Relaxed crystal structures

Sm4Si2O7Se3 (I41/amd), relaxed in r2SCANh:
{"group": "I4_1/amd", "origin": 2, "cell": {"a": 11.98, "c": 14.235}, "sites": [["Sm", "16g", 0.1723, 0.4223, 0.875], ["Sm", "16h", 0, 0.01, 0.3333], ["Si", "16h", 0, 0.1255, 0.0935], ["O", "8e", 0, 0.25, 0.1404], ["O", "16h", 0, 0.0219, 0.1692], ["O", "32i", 0.119, 0.1092, 0.0406], ["Se", "4a", 0, 0.75, 0.125], ["Se", "4b", 0, 0.25, 0.375], ["Se", "16f", 0.3541, 0, 0]]}

Sm4Si2O7Te3 (I41/amd), relaxed in r2SCANh:
{"group": "I4_1/amd", "origin": 2, "cell": {"a": 12.295, "c": 14.803}, "sites": [["Sm", "16g", 0.1734, 0.4234, 0.875], ["Sm", "16h", 0, 0.003, 0.3197], ["Si", "16h", 0, 0.1257, 0.0884], ["O", "8e", 0, 0.25, 0.1306], ["O", "16h", 0, 0.0242, 0.162], ["O", "32i", 0.1166, 0.1094, 0.0375], ["Te", "4a", 0, 0.75, 0.125], ["Te", "4b", 0, 0.25, 0.375], ["Te", "16f", 0.3583, 0, 0]]}

In6RuSi2O8 (Fm-3m), relaxed in r2SCANh:
{"group": "Fm-3m", "cell": {"a": 9.991}, "sites": [["Ru", "4a", 0, 0, 0], ["In", "24e", 0.2448, 0, 0], ["Si", "8c", 0.25, 0.25, 0.25], ["O", "32f", 0.3469, 0.3469, 0.3469]]}

In4Sn2RuSi2O9 (I4/mmm), relaxed in r2SCANh:
{"group": "I4/mmm", "cell": {"a": 7.078, "c": 9.725}, "sites": [["Ru", "2a", 0, 0, 0], ["In", "8h", 0.2542, 0.2542, 0], ["Sn", "4e", 0, 0, 0.2616], ["Si", "4d", 0, 0.5, 0.25], ["O", "16n", 0, 0.3061, 0.3427], ["O", "2b", 0, 0, 0.5]]}

In3Sn3ReSi2O9 (R3m), relaxed in r2SCANh:
{"group": "R3m", "cell": {"a": 7.025, "c": 17.476}, "sites": [["Re", "3a", 0, 0, 0.0131], ["Sn", "9b", 0.1746, 0.8254, 0.0916], ["In", "9b", 0.8336, 0.1664, 0.9223], ["Si", "3a", 0, 0, 0.2476], ["Si", "3a", 0, 0, 0.75], ["O", "3a", 0, 0, 0.4831], ["O", "3a", 0, 0, 0.3408], ["O", "3a", 0, 0, 0.6554], ["O", "9b", 0.1291, 0.8709, 0.217], ["O", "9b", 0.8733, 0.1267, 0.7832]]}

In3Sn3RuSi2AsO8 (R3m), relaxed in r2SCANh:
{"group": "R3m", "cell": {"a": 7.324, "c": 17.814}, "sites": [["Ru", "3a", 0, 0, 0.008], ["Sn", "9b", 0.1641, 0.8359, 0.0888], ["In", "9b", 0.8339, 0.1661, 0.9221], ["Si", "3a", 0, 0, 0.2458], ["Si", "3a", 0, 0, 0.7495], ["As", "3a", 0, 0, 0.4936], ["O", "3a", 0, 0, 0.336], ["O", "3a", 0, 0, 0.6569], ["O", "9b", 0.1212, 0.8788, 0.2132], ["O", "9b", 0.8782, 0.1218, 0.7794]]}

Ga3Ge3RuSi2AsO8 (R3), relaxed in r2SCAN:
{"group": "R3", "cell": {"a": 7.135, "c": 17.333}, "sites": [["Ru", "3a", 0, 0, 0.0052], ["Ge", "9b", 0.1062, 0.7994, 0.0896], ["Ga", "9b", 0.9053, 0.2348, 0.9272], ["Si", "3a", 0, 0, 0.2348], ["Si", "3a", 0, 0, 0.7488], ["As", "3a", 0, 0, 0.4694], ["O", "3a", 0, 0, 0.3242], ["O", "3a", 0, 0, 0.6533], ["O", "9b", 0.1673, 0.926, 0.199], ["O", "9b", 0.7988, 0.0152, 0.785]]}

In5SnIrSi2O8S (I4), relaxed in r2SCANh:
{"group": "I4", "cell": {"a": 7.222, "c": 10.362}, "sites": [["Ir", "2a", 0, 0, 0.0068], ["In", "8c", 0.2862, 0.2097, 0], ["Sn", "2a", 0, 0, 0.2548], ["In", "2a", 0, 0, 0.7532], ["S", "2a", 0, 0, 0.4926], ["Si", "4b", 0, 0.5, 0.2464], ["O", "8c", 0.0143, 0.3128, 0.3348], ["O", "8c", 0.0121, 0.3122, 0.6589]]}

La4Si2O7Te3 (I41/amd), relaxed in r2SCANh:
{"group": "I4_1/amd", "origin": 2, "cell": {"a": 12.569, "c": 15.348}, "sites": [["La", "16g", 0.1742, 0.4242, 0.875], ["La", "16h", 0, 0.0025, 0.3204], ["Si", "16h", 0, 0.1264, 0.0896], ["O", "8e", 0, 0.25, 0.1276], ["O", "16h", 0, 0.0296, 0.163], ["O", "32i", 0.1134, 0.1093, 0.0397], ["Te", "4a", 0, 0.75, 0.125], ["Te", "4b", 0, 0.25, 0.375], ["Te", "16f", 0.3584, 0, 0]]}

Sm8Si4O14Te5Se (I41/amd), relaxed in r2SCANh:
{"group": "I4_1/amd", "origin": 2, "cell": {"a": 12.251, "c": 14.726}, "sites": [["Sm", "16g", 0.1675, 0.4175, 0.875], ["Sm", "16h", 0, 0.0041, 0.3207], ["Si", "16h", 0, 0.1268, 0.0876], ["O", "8e", 0, 0.25, 0.1327], ["O", "16h", 0, 0.0228, 0.1598], ["O", "32i", 0.1155, 0.1125, 0.0348], ["Se", "4a", 0, 0.75, 0.125], ["Te", "4b", 0, 0.25, 0.375], ["Te", "16f", 0.3558, 0, 0]]}

LaThSbSiO4 (Pbcm), relaxed in r2SCAN:
{"group": "Pbcm", "cell": {"a": 6.361, "b": 7.305, "c": 11.455}, "sites": [["Th", "4c", 0.6094, 0.25, 0], ["La", "4d", 0.1078, 0.4601, 0.25], ["Si", "4c", 0.1111, 0.25, 0], ["Sb", "4d", 0.4066, 0.0761, 0.25], ["O", "8e", 0.9455, 0.232, 0.1093], ["O", "8e", 0.2665, 0.4217, 0.03]]}

In3Sn3RuSi2AsO8 (R3), relaxed in r2SCANh:
{"group": "R3", "cell": {"a": 7.508, "c": 17.68}, "sites": [["Ru", "3a", 0, 0, 0.0066], ["Sn", "9b", 0.1103, 0.7942, 0.0897], ["In", "9b", 0.8879, 0.2127, 0.9215], ["Si", "3a", 0, 0, 0.241], ["Si", "3a", 0, 0, 0.7547], ["As", "3a", 0, 0, 0.4879], ["O", "3a", 0, 0, 0.3304], ["O", "3a", 0, 0, 0.6627], ["O", "9b", 0.1503, 0.9195, 0.2057], ["O", "9b", 0.8298, 0.051, 0.7905]]}
